Relaxed structures from a DFT study of these cases:
- Mo(CO)6 adsorbed on a full inhibitor layer of hexanethiol (bound by HexSH → C6H13S* + ½ H2; 6.1 per nm²) on bare W(110)
- the reaction [C6H13S]* + Mo(CO)6 → [C6H13S]Mo(CO)5* + CO at a full inhibitor layer of hexanethiol (bound by HexSH → C6H13S* + ½ H2; 6.1 per nm²) on bare W(110)
- the reaction Mo(CO)6 → Mo(CO)5* + CO* at a full inhibitor layer of hexanethiol (bound by HexSH → C6H13S* + ½ H2; 6.1 per nm²) on bare W(110)
- Mo(CO)6 adsorbed on a full inhibitor layer of hexanethiol (bound by HexSH → C6H13S* + ½ H2; 6.1 per nm²), less one molecule per cell, on bare W(110)
- the reaction Mo(CO)6 → Mo(CO)5* + CO* at a full inhibitor layer of hexanethiol (bound by HexSH → C6H13S* + ½ H2; 6.1 per nm²), less one molecule per cell, on bare W(110)
- the reaction [C6H13S]* + Mo(CO)6 → [C6H13S]Mo(CO)5* + CO at a full inhibitor layer of hexanethiol (bound by HexSH → C6H13S* + ½ H2; 6.1 per nm²), less one molecule per cell, on bare W(110)

They can include metastable forms and reference structures, such as a clean host or a free molecule. Learned potentials proposed many of the starting structures, and made any amorphous part.

A slab (C54H117S9W84), relaxed in r2SCAN+rVV10 with the first 42 atoms held:
264
Lattice="12.9382 0 0 -5.9863 11.47 0 0 0 30" pbc="T T F"
W 3.862 0.273 6
W 11.586 0.819 6
W 6.373 1.365 6
W 1.159 1.912 6
W 8.883 2.458 6
W 3.669 3.004 6
W -1.545 3.55 6
W 6.179 4.096 6
W 0.965 4.643 6
W 8.69 5.189 6
W 3.476 5.735 6
W -1.738 6.281 6
W 5.986 6.827 6
W 0.772 7.374 6
W 8.497 7.92 6
W 3.283 8.466 6
W -1.931 9.012 6
W 5.793 9.558 6
W 0.579 10.104 6
W -4.635 10.651 6
W 3.09 11.197 6
W 0 0 8.235
W 7.724 0.546 8.235
W 2.51 1.092 8.235
W 10.235 1.639 8.235
W 5.021 2.185 8.235
W -0.193 2.731 8.235
W 7.531 3.277 8.235
W 2.317 3.823 8.235
W 10.042 4.37 8.235
W 4.828 4.916 8.235
W -0.386 5.462 8.235
W 7.338 6.008 8.235
W 2.124 6.554 8.235
W -3.09 7.101 8.235
W 4.635 7.647 8.235
W -0.579 8.193 8.235
W 7.145 8.739 8.235
W 1.931 9.285 8.235
W -3.283 9.832 8.235
W 4.441 10.378 8.235
W -0.772 10.924 8.235
W 3.86 0.284 10.446
W 6.382 1.369 10.45
W -1.754 6.287 10.439
W 5.997 6.811 10.447
W 8.479 7.911 10.438
W 11.601 0.835 10.48
W 1.176 1.92 10.488
W 8.885 2.461 10.483
W 3.679 3.004 10.466
W -1.543 3.545 10.502
W 6.177 4.106 10.471
W 0.958 4.653 10.476
W 8.701 5.181 10.464
W 3.46 5.718 10.486
W 0.76 7.382 10.496
W 3.284 8.465 10.467
W -1.944 9.015 10.464
W 5.791 9.564 10.478
W 0.565 10.11 10.451
W -4.636 10.648 10.479
W 3.093 11.199 10.492
W 7.712 0.555 12.61
W 5.039 2.192 12.61
W 10.036 4.394 12.625
W 2.141 6.602 12.634
W -3.106 7.124 12.612
W 4.617 7.655 12.617
W -0.603 8.194 12.63
W -3.261 9.831 12.592
W 4.471 10.48 12.629
W -0.773 10.946 12.632
W 2.495 1.027 12.658
W -0.171 2.666 12.664
W 7.556 3.294 12.667
W 4.838 4.955 12.685
W -0.39 5.498 12.718
W 7.312 6.012 12.677
W 7.133 8.728 12.655
W -5.93 11.418 12.749
W 10.252 1.661 12.823
W 2.332 3.808 12.783
W 1.901 9.326 12.766
S 3.425 2.369 14.417
S 3.686 8.984 14.377
S 8.344 1.89 14.541
S 1.302 5.265 14.46
S -2.223 5.917 14.513
S 0.139 9.674 14.505
S 5.928 5.904 14.713
S 11.619 2.494 14.755
S 7.09 9.875 14.798
H -3.456 10.24 14.987
H 9.068 4.489 15.561
H -3.967 8.625 15.581
C -4.192 9.695 15.614
H 5.696 3.724 15.799
H -1.613 8.608 15.775
H 1.843 11.389 15.845
H -0.067 0.782 15.937
H 6.521 1.113 15.907
H -0.107 7.676 15.854
C -0.536 8.677 15.944
H 11.134 0.5 16.035
C 7.602 0.977 15.998
C 9.927 5.031 15.957
C 11.912 1.265 16.111
H 7.272 4.45 16.121
C 6.202 4.651 16.077
H 3.972 7.453 16.137
C 3.443 8.41 16.114
H 1.91 2.343 16.219
C 2.973 2.6 16.193
H 10.682 4.292 16.222
C 0.683 5.085 16.206
H -0.323 5.506 16.175
H 2.37 8.227 16.176
H 0.585 4.006 16.313
H 3.083 3.672 16.371
H 3.711 0.736 16.982
C -4.086 10.23 17.038
C 9.592 5.93 17.134
H 8.558 6.287 17.058
H -2.71 6.824 17.127
H 4.994 9.547 17.064
H -4.371 11.288 17.064
C 3.76 1.804 17.209
H 4.815 2.089 17.173
H 2.562 5.49 17.215
C 3.929 9.336 17.206
H 3.405 10.297 17.157
H -0.558 10.38 17.25
H 9.258 1.368 17.293
C 8.172 1.507 17.297
C 1.493 5.702 17.325
H 1.398 6.791 17.298
C -0.187 9.347 17.256
H 0.903 9.425 17.35
H -3.019 10.201 17.303
C 11.875 2.005 17.435
H 8 2.588 17.353
C 5.7 5.241 17.384
H 4.607 5.328 17.354
H 10.973 2.624 17.49
H -0.222 2.704 17.486
H 6.077 6.269 17.48
H 8.246 8.386 17.979
H 7.008 9.627 17.998
C -4.853 9.463 18.114
H 9.287 4.211 18.406
C 9.819 5.171 18.441
H -0.449 7.553 18.429
H -1.841 8.609 18.421
C 7.585 0.834 18.533
H 6.493 0.939 18.523
H 5.788 3.405 18.522
H -2.058 4.905 18.499
C -0.745 8.608 18.468
H 1.791 11.226 18.493
H -0.143 0.447 18.611
H 2.101 1.857 18.573
C 3.173 2.102 18.588
C 6.12 4.445 18.614
H 4.227 7.703 18.568
H 2.617 8.383 18.618
C 3.678 8.654 18.55
H 11.047 0.452 18.675
C 11.924 1.109 18.663
H 1.187 4.094 18.713
H 7.214 4.408 18.65
C 0.988 5.17 18.663
H -0.105 5.267 18.701
H 3.229 3.186 18.758
C -4.403 9.866 19.518
H -3.325 9.678 19.61
H -4.522 10.95 19.646
H 3.722 0.31 19.652
C 9.424 5.923 19.7
H 8.339 6.088 19.705
H -3.056 6.92 19.692
H 5.101 9.777 19.708
H 9.237 1.306 19.828
C 3.816 1.396 19.769
C 8.144 1.404 19.831
H 4.889 1.615 19.79
H 2.676 5.856 19.817
C -0.286 9.219 19.785
H 0.811 9.209 19.825
C 4.054 9.466 19.78
H -0.57 10.278 19.816
H 3.468 10.392 19.809
C -0.962 1.936 19.942
H 7.939 2.48 19.87
H -0.054 2.552 19.938
H 11.139 2.646 19.947
H 4.501 5.007 19.916
C 5.597 5.026 19.921
C 1.583 5.849 19.887
H 1.284 6.903 19.902
H 5.882 6.085 19.991
H 7.915 8.065 20.513
C 7.811 9.145 20.649
H 6.74 9.355 20.581
H -2.014 5.035 20.947
H 2.1 1.654 21.033
H 5.87 3.218 21.048
H 9.402 4.181 20.962
C 9.839 5.188 20.969
H -0.587 7.447 20.971
H 4.402 7.739 21.004
C -0.84 8.513 21.015
H -1.933 8.558 20.988
C 7.581 0.737 21.08
H 6.488 0.792 21.056
C 3.182 1.834 21.084
C 6.109 4.283 21.147
H 2.777 8.37 21.11
C 3.83 8.673 21.063
H 1.832 11.138 21.06
H 12.738 0.358 21.18
H 11.004 0.533 21.243
C 11.938 1.104 21.214
H 3.305 2.919 21.183
H 1.514 4.137 21.17
H 7.202 4.344 21.163
H 0.062 5.102 21.209
C 1.156 5.171 21.182
C -4.623 9.535 22.032
H -3.559 9.307 22.145
H 3.636 0.062 22.239
H -4.744 10.606 22.215
C 3.753 1.145 22.313
C 9.452 5.912 22.25
H 8.37 6.064 22.309
H -3.015 6.896 22.3
C -0.332 9.116 22.318
C 4.198 9.416 22.339
H 5.252 9.708 22.339
H 9.184 1.294 22.435
H 4.818 1.362 22.432
C 8.095 1.353 22.374
H 7.822 2.41 22.442
C 1.653 5.877 22.436
H 2.736 6.012 22.409
H 0.76 9.081 22.367
H -0.624 10.164 22.405
C -0.867 1.947 22.475
H 0.088 2.481 22.487
H 11.278 2.699 22.529
H 4.466 4.657 22.509
C 5.547 4.808 22.459
H 1.205 6.867 22.531
H 3.606 10.327 22.453
H 5.735 5.881 22.57
H 7.781 9 22.82
H 9.758 5.351 23.136
H 3.247 1.471 23.225
H -0.721 8.583 23.189
H 4.023 8.795 23.221
H 7.686 0.845 23.251
H 5.991 4.301 23.319
H 1.404 5.312 23.337
H 12.017 1.339 23.38

A slab (C60H117MoO6S9W84), relaxed in r2SCAN+rVV10 with the first 42 atoms held:
277
Lattice="12.9382 0 0 -5.9863 11.47 0 0 0 35" pbc="T T F"
W 3.862 0.273 6
W 11.586 0.819 6
W 6.373 1.365 6
W 1.159 1.912 6
W 8.883 2.458 6
W 3.669 3.004 6
W -1.545 3.55 6
W 6.179 4.096 6
W 0.965 4.643 6
W 8.69 5.189 6
W 3.476 5.735 6
W -1.738 6.281 6
W 5.986 6.827 6
W 0.772 7.374 6
W 8.497 7.92 6
W 3.283 8.466 6
W -1.931 9.012 6
W 5.793 9.558 6
W 0.579 10.104 6
W -4.635 10.651 6
W 3.09 11.197 6
W 0 0 8.235
W 7.724 0.546 8.235
W 2.51 1.092 8.235
W 10.235 1.639 8.235
W 5.021 2.185 8.235
W -0.193 2.731 8.235
W 7.531 3.277 8.235
W 2.317 3.823 8.235
W 10.042 4.37 8.235
W 4.828 4.916 8.235
W -0.386 5.462 8.235
W 7.338 6.008 8.235
W 2.124 6.554 8.235
W -3.09 7.101 8.235
W 4.635 7.647 8.235
W -0.579 8.193 8.235
W 7.145 8.739 8.235
W 1.931 9.285 8.235
W -3.283 9.832 8.235
W 4.441 10.378 8.235
W -0.772 10.924 8.235
W 3.886 0.263 10.445
W 1.136 1.947 10.437
W 8.698 5.178 10.448
W -1.76 6.272 10.443
W 6.007 6.815 10.439
W 8.508 7.938 10.449
W 0.576 10.11 10.387
W 3.085 11.179 10.43
W 11.58 0.802 10.495
W 6.361 1.358 10.48
W 8.872 2.468 10.47
W 3.671 3.001 10.53
W -1.571 3.566 10.467
W 6.168 4.086 10.483
W 0.955 4.641 10.503
W 3.476 5.711 10.536
W 0.783 7.359 10.46
W 3.291 8.482 10.464
W -1.925 9.021 10.465
W 5.788 9.552 10.517
W -4.637 10.657 10.506
W 2.469 1.101 12.595
W 10.193 1.544 12.574
W 7.536 3.258 12.65
W -0.361 5.514 12.63
W 7.366 5.975 12.578
W 2.19 6.672 12.642
W -0.59 8.15 12.593
W 1.847 9.39 12.554
W 0.027 0.07 12.739
W 7.767 0.544 12.65
W -0.265 2.734 12.74
W -3.076 7.092 12.653
W 4.745 7.513 12.689
W 7.136 8.761 12.682
W -0.666 10.837 12.676
W 5.003 2.141 12.754
W 10.062 4.364 12.758
W 4.87 4.912 12.773
W -3.262 9.821 12.821
W 4.452 10.315 12.812
W 2.221 3.885 12.965
C 3.646 0.019 13.972
C 1.092 1.549 14.064
C -3.97 8.552 14.227
S 3.257 8.585 14.236
O 4.873 0.612 14.269
O 0.955 2.87 14.431
S 10.953 2.736 14.463
S 1.107 5.535 14.525
S 6.003 6.439 14.509
S 6.17 10.099 14.497
S 4.004 3.529 14.561
S 0.004 9.33 14.613
S 7.902 1.938 14.696
S -2.514 5.879 14.669
O 8.624 8.141 15.308
Mo 2.038 0.102 15.411
H 8.244 5.898 15.71
H 5.765 1.958 15.896
H 1.887 7.794 15.941
H 11.835 1.194 15.981
H 9.105 4.384 16.014
C 9.195 5.472 16.015
H -1.198 7.775 16.012
C 2.862 8.272 16.003
H -1.996 9.349 15.951
H 10.054 1.24 16.072
C 6.772 1.627 16.127
C 10.966 1.841 16.094
H -0.614 5.185 16.073
C -1.039 8.852 16.1
H 2.429 3.091 16.193
H 6.203 4.848 16.233
C 0.462 5.097 16.234
H 4.608 5.614 16.239
C 5.675 5.803 16.245
H 5.134 8.91 16.178
H 6.744 0.542 16.255
C 3.315 3.711 16.289
H 0.716 4.047 16.333
H 3.002 4.754 16.32
H 3.595 7.528 16.326
H 6.889 8.843 16.316
C 6.034 9.507 16.261
C 3.441 0.243 16.711
C -4.121 10.122 16.711
H 3.637 10.183 16.651
C 1.229 1.199 16.787
H 1.913 10.037 16.766
C 2.842 9.488 16.911
H 10.296 3.516 17.246
H 6.725 11.264 17.191
C 7.363 2.324 17.347
H 8.453 2.308 17.278
C 11.051 2.738 17.314
H -0.923 3.237 17.334
H 7.093 3.385 17.335
C 9.697 6.049 17.332
H 0.549 6.943 17.309
H -3.408 7.129 17.323
H 4.397 2.258 17.406
H -2.155 5.917 17.39
C 0.912 5.922 17.415
C 6.038 6.653 17.449
H 5.515 7.6 17.398
C -0.374 9.243 17.407
H -0.177 10.315 17.417
C 5.989 10.499 17.401
H 5.025 10.998 17.419
C 4.114 3.295 17.497
H 2.004 5.976 17.479
H 7.104 6.89 17.47
H 0.594 8.754 17.49
O 4.142 0.251 17.647
H 5.034 3.86 17.587
O -4.133 9.4 17.627
O 0.856 1.86 17.675
C 2.99 8.969 18.345
H 3.963 8.473 18.427
H 11.418 1.02 18.547
H 7.992 5.426 18.517
H 2.256 8.171 18.504
H -2.243 9.154 18.47
C 10.861 1.949 18.614
H 2.278 3.037 18.573
C 9.08 5.438 18.59
C -1.207 8.867 18.629
H 7.398 0.686 18.711
H 5.868 1.513 18.681
C 6.945 1.682 18.664
H 9.809 1.66 18.715
H 9.369 4.388 18.677
H -0.72 5.348 18.701
C 0.374 5.342 18.723
H 4.491 5.824 18.663
C 5.572 5.979 18.741
H -1.213 7.776 18.739
H 6.794 8.95 18.693
C 3.259 3.469 18.754
H 0.667 4.294 18.807
H 6.012 4.982 18.837
C 6.301 9.915 18.796
H 3.089 4.534 18.943
H -4.771 10.914 19.241
H 5.366 9.732 19.327
H 3.548 10.795 19.386
C 2.844 9.96 19.494
H 1.844 10.398 19.476
C 7.18 10.788 19.691
H 12.754 0.325 19.784
H -0.513 2.738 19.85
H 0.598 7.167 19.843
H 9.119 7.209 19.818
H -0.733 10.605 19.799
H 3.953 1.754 19.852
C 7.346 2.476 19.9
H 8.414 2.712 19.871
C 11.332 2.655 19.881
H 6.839 3.448 19.895
H 10.955 3.682 19.924
C 0.859 6.108 19.945
C 9.49 6.176 19.859
H -2.356 6.267 19.887
H 5.424 7.755 19.941
C -0.733 9.514 19.924
C 3.819 2.83 20.015
H 1.957 6.072 19.986
C 5.845 6.754 20.021
H 0.302 9.23 20.147
H 4.809 3.239 20.241
H 6.921 6.897 20.156
H 4.086 8.839 20.835
C 3.07 9.245 20.826
H 2.408 8.373 20.872
H -2.657 9.358 20.858
H 1.929 2.581 20.996
H 7.8 9.192 20.99
H 11.283 0.875 21.088
C 10.92 1.907 21.145
H 7.934 5.34 21.091
C 9.016 5.495 21.137
H 4.16 5.989 21.102
C -1.613 9.134 21.107
C 7.344 10.186 21.081
H 7.587 0.796 21.193
H 5.966 1.439 21.175
C 7.021 1.731 21.187
H 9.829 1.831 21.177
C 2.897 3.054 21.207
H 9.446 4.49 21.187
H -0.803 5.655 21.224
C 5.245 6.066 21.241
H -1.568 8.049 21.249
H 2.699 4.127 21.303
H 0.507 4.51 21.336
H 5.612 5.034 21.296
C 0.289 5.578 21.253
H 6.357 10.023 21.533
H -3.775 11.267 21.537
C -4.75 11.066 21.991
C 2.87 10.095 22.07
H 3.51 10.98 22.057
H 0.751 0.561 22.158
H 1.836 10.433 22.159
H -1.252 10.921 22.279
H -0.418 2.6 22.437
C 11.428 2.551 22.428
C 9.368 6.261 22.406
H 8.973 7.28 22.374
H 0.599 7.381 22.417
C -1.226 9.835 22.4
H 3.664 1.46 22.466
C 3.455 2.53 22.521
C 7.318 2.516 22.458
H 8.378 2.766 22.539
H 6.762 3.457 22.48
H 11.058 3.575 22.533
H 1.915 6.214 22.54
H -2.488 6.339 22.54
C 0.827 6.313 22.471
C 5.548 6.785 22.548
H 5.163 7.807 22.535
H 6.624 6.843 22.722
H -0.212 9.567 22.706
H 4.39 3.036 22.776
H 3.107 9.524 22.972
H -4.576 10.605 22.965
H -1.899 9.573 23.219
H 7.041 1.947 23.349
H 11.113 1.989 23.309
H 2.755 2.687 23.345
H 8.96 5.769 23.293
H 0.398 5.927 23.398
H 5.098 6.271 23.4

A slab (C59H117MoO5S9W84), relaxed in r2SCAN+rVV10 with the first 42 atoms held:
275
Lattice="12.9382 0 0 -5.9863 11.47 0 0 0 35" pbc="T T F"
W 3.862 0.273 6
W 11.586 0.819 6
W 6.373 1.365 6
W 1.159 1.912 6
W 8.883 2.458 6
W 3.669 3.004 6
W -1.545 3.55 6
W 6.179 4.096 6
W 0.965 4.643 6
W 8.69 5.189 6
W 3.476 5.735 6
W -1.738 6.281 6
W 5.986 6.827 6
W 0.772 7.374 6
W 8.497 7.92 6
W 3.283 8.466 6
W -1.931 9.012 6
W 5.793 9.558 6
W 0.579 10.104 6
W -4.635 10.651 6
W 3.09 11.197 6
W 0 0 8.235
W 7.724 0.546 8.235
W 2.51 1.092 8.235
W 10.235 1.639 8.235
W 5.021 2.185 8.235
W -0.193 2.731 8.235
W 7.531 3.277 8.235
W 2.317 3.823 8.235
W 10.042 4.37 8.235
W 4.828 4.916 8.235
W -0.386 5.462 8.235
W 7.338 6.008 8.235
W 2.124 6.554 8.235
W -3.09 7.101 8.235
W 4.635 7.647 8.235
W -0.579 8.193 8.235
W 7.145 8.739 8.235
W 1.931 9.285 8.235
W -3.283 9.832 8.235
W 4.441 10.378 8.235
W -0.772 10.924 8.235
W 3.899 0.255 10.43
W 1.133 1.942 10.442
W -1.915 9.008 10.444
W 0.597 10.095 10.424
W 11.584 0.833 10.466
W 6.371 1.352 10.473
W 8.864 2.476 10.464
W 3.668 2.993 10.517
W -1.576 3.571 10.463
W 6.158 4.088 10.501
W 0.943 4.639 10.492
W 8.685 5.187 10.469
W 3.485 5.712 10.512
W -1.767 6.272 10.453
W 5.999 6.821 10.473
W 0.781 7.375 10.455
W 8.503 7.935 10.46
W 3.298 8.467 10.465
W 5.795 9.545 10.495
W -4.645 10.657 10.481
W 3.092 11.169 10.462
W 7.747 0.547 12.627
W 2.512 1.063 12.557
W 10.194 1.616 12.586
W -0.369 5.497 12.642
W 7.345 6.008 12.633
W 2.171 6.607 12.568
W -0.55 8.154 12.562
W 4.484 10.463 12.623
W -0.001 0.022 12.725
W -0.296 2.737 12.725
W 7.531 3.278 12.657
W -3.069 7.082 12.676
W 7.141 8.768 12.687
W 1.918 9.325 12.731
W -3.205 9.789 12.717
W -0.709 10.882 12.693
W 4.991 2.155 12.792
W 10.041 4.381 12.75
W 4.835 4.953 12.75
W 4.652 7.647 12.79
W 2.197 3.861 12.944
C 1.102 1.531 14.033
C 3.685 0.218 14.061
O 4.935 0.641 14.386
O 0.983 2.835 14.408
C -3.512 8.778 14.42
S 3.601 9.104 14.414
S 11.007 2.727 14.529
S 3.989 3.507 14.516
S 1.169 5.548 14.51
S 5.905 6.399 14.548
S 0.158 9.411 14.515
S 7.956 1.91 14.677
S -2.494 5.852 14.69
S 6.917 9.934 14.843
Mo -4.142 11.373 15.028
O -3.632 8.365 15.533
H 8.283 5.958 15.792
H 11.809 0.949 15.908
H -1.651 8.677 15.878
H 10.041 1.104 16.001
C 10.984 1.65 16.047
H 5.889 1.809 15.957
H 2.421 2.761 16.048
H 9.047 4.372 15.995
H -0.302 7.563 15.991
C -0.581 8.615 16.036
H 6.857 0.356 16.124
C 6.895 1.448 16.121
H 5.99 4.617 16.13
C 9.211 5.451 16.052
H 2.131 8.313 16.073
C 3.311 3.348 16.245
H -0.439 5.373 16.215
H 4.439 5.486 16.188
C 5.518 5.598 16.226
C 3.161 8.655 16.157
H 0.771 4.096 16.348
C 0.635 5.174 16.265
H 7.14 8.163 16.299
H 3.782 7.782 16.369
H 5.481 8.782 16.378
C 6.525 9.054 16.42
C 1.167 0.943 16.507
H 3.004 4.363 16.476
C -3.054 11.078 16.67
H 4.288 10.265 17.063
H 2.559 10.507 17.077
H 4.283 1.685 17.175
H -0.888 3.072 17.242
C 3.337 9.747 17.2
H -0.392 10.372 17.243
C 11.116 2.512 17.285
H 10.315 3.251 17.282
H 1.071 6.99 17.35
C -0.183 9.304 17.322
H 8.591 1.907 17.36
C 7.504 1.993 17.401
C 4.101 2.737 17.378
H -2.088 5.677 17.422
H 2.375 5.834 17.401
C 1.282 5.922 17.412
C 9.776 5.897 17.397
H -5.027 10.261 17.428
O 0.808 1.527 17.454
H 7.3 3.069 17.477
H 5.071 3.217 17.501
C 5.916 6.296 17.511
H 6.984 6.508 17.526
H -3.241 6.986 17.468
H 0.888 9.213 17.496
H 5.41 7.255 17.588
C 6.932 9.838 17.637
O -2.547 11.091 17.719
H 6.26 10.687 17.777
H -2.012 8.786 18.339
H 11.655 0.792 18.461
H 2.291 2.444 18.494
C -0.935 8.731 18.523
H 7.354 0.231 18.62
H 5.91 1.2 18.628
C 7 1.269 18.647
C 11.064 1.702 18.578
H 9.335 4.175 18.637
H 4.462 5.21 18.65
C 9.145 5.253 18.633
H 8.059 5.351 18.611
H -0.701 7.666 18.633
H 3.953 8.255 18.621
C 3.272 9.115 18.596
C 3.273 2.881 18.66
H 6.066 4.521 18.743
C 0.739 5.377 18.731
H -0.352 5.488 18.739
C 5.52 5.47 18.736
H 10.037 1.369 18.762
H 0.924 4.3 18.78
H 7.702 8.193 18.796
H 2.277 8.687 18.754
H 3.097 3.943 18.855
C 7.066 9.074 18.944
H 6.097 8.706 19.287
H -0.263 2.593 19.676
H -4.231 10.22 19.74
H 4.655 10.341 19.712
H -0.904 10.513 19.722
H 3.016 10.947 19.718
H 4.033 1.188 19.752
C 11.596 2.448 19.797
H -1.78 3.452 19.85
C -0.602 9.464 19.816
C 3.607 10.027 19.771
C 7.445 1.929 19.946
H 8.534 2.054 19.945
C 3.86 2.257 19.915
H -2.174 5.852 19.92
C 9.667 5.857 19.932
H 1.158 7.134 19.913
H 7.043 2.949 19.99
H 2.413 5.914 19.982
C 1.321 6.05 19.965
H -3.555 6.916 19.982
H 0.487 9.479 19.958
C 7.677 9.964 20.021
H 7.135 10.918 20.049
H 4.832 2.707 20.142
C 5.73 6.177 20.069
H 5.137 7.097 20.087
H 6.773 6.495 20.172
H 1.994 1.892 20.908
H -2.347 8.893 20.929
H 11.741 0.689 21.017
C -1.258 8.847 21.043
C 11.323 1.699 21.095
C 2.923 2.443 21.102
H 9.508 4.089 21.146
H -1.008 7.781 21.088
H 3.846 8.351 21.097
C 3.347 9.327 21.103
H 7.455 0.156 21.163
H 5.942 1.018 21.181
C 7.026 1.163 21.195
H 10.242 1.557 21.204
H 2.641 3.5 21.163
H 4.285 5.031 21.175
H 8.084 5.092 21.171
C 9.178 5.133 21.181
H -0.363 5.702 21.242
H 2.276 9.103 21.179
H 0.816 4.424 21.271
H 5.909 4.392 21.256
C 5.337 5.326 21.269
C 0.716 5.512 21.253
H 8.226 8.396 21.383
C 7.657 9.333 21.405
H 6.629 9.049 21.659
H -3.685 10.534 22.243
C -1.061 2.38 22.337
H 0.029 2.454 22.292
C -0.846 9.52 22.345
C 3.791 10.115 22.327
H 4.865 10.313 22.302
H -1.108 10.58 22.339
H 3.796 0.957 22.42
C 3.516 2.012 22.434
H -1.454 3.395 22.441
H 3.284 11.08 22.386
C 7.428 1.858 22.489
H -2.194 5.802 22.531
C 9.652 5.777 22.477
C 1.334 6.114 22.505
H 1.211 7.2 22.52
H 0.236 9.459 22.494
C -4.716 10.256 22.475
H -5.296 11.182 22.538
H 8.512 1.989 22.553
H 6.98 2.853 22.557
H 2.407 5.905 22.551
C 5.559 6.042 22.595
H 9.302 6.81 22.558
H 4.971 6.962 22.649
H 4.416 2.588 22.665
H 6.61 6.318 22.718
H 11.619 1.827 23.243
H -1.329 9.059 23.209
H 3.574 9.567 23.247
H 2.808 2.153 23.254
H 7.109 1.289 23.365
H 9.289 5.232 23.351
H 5.274 5.415 23.443
H 0.878 5.714 23.412
H -4.722 9.79 23.462
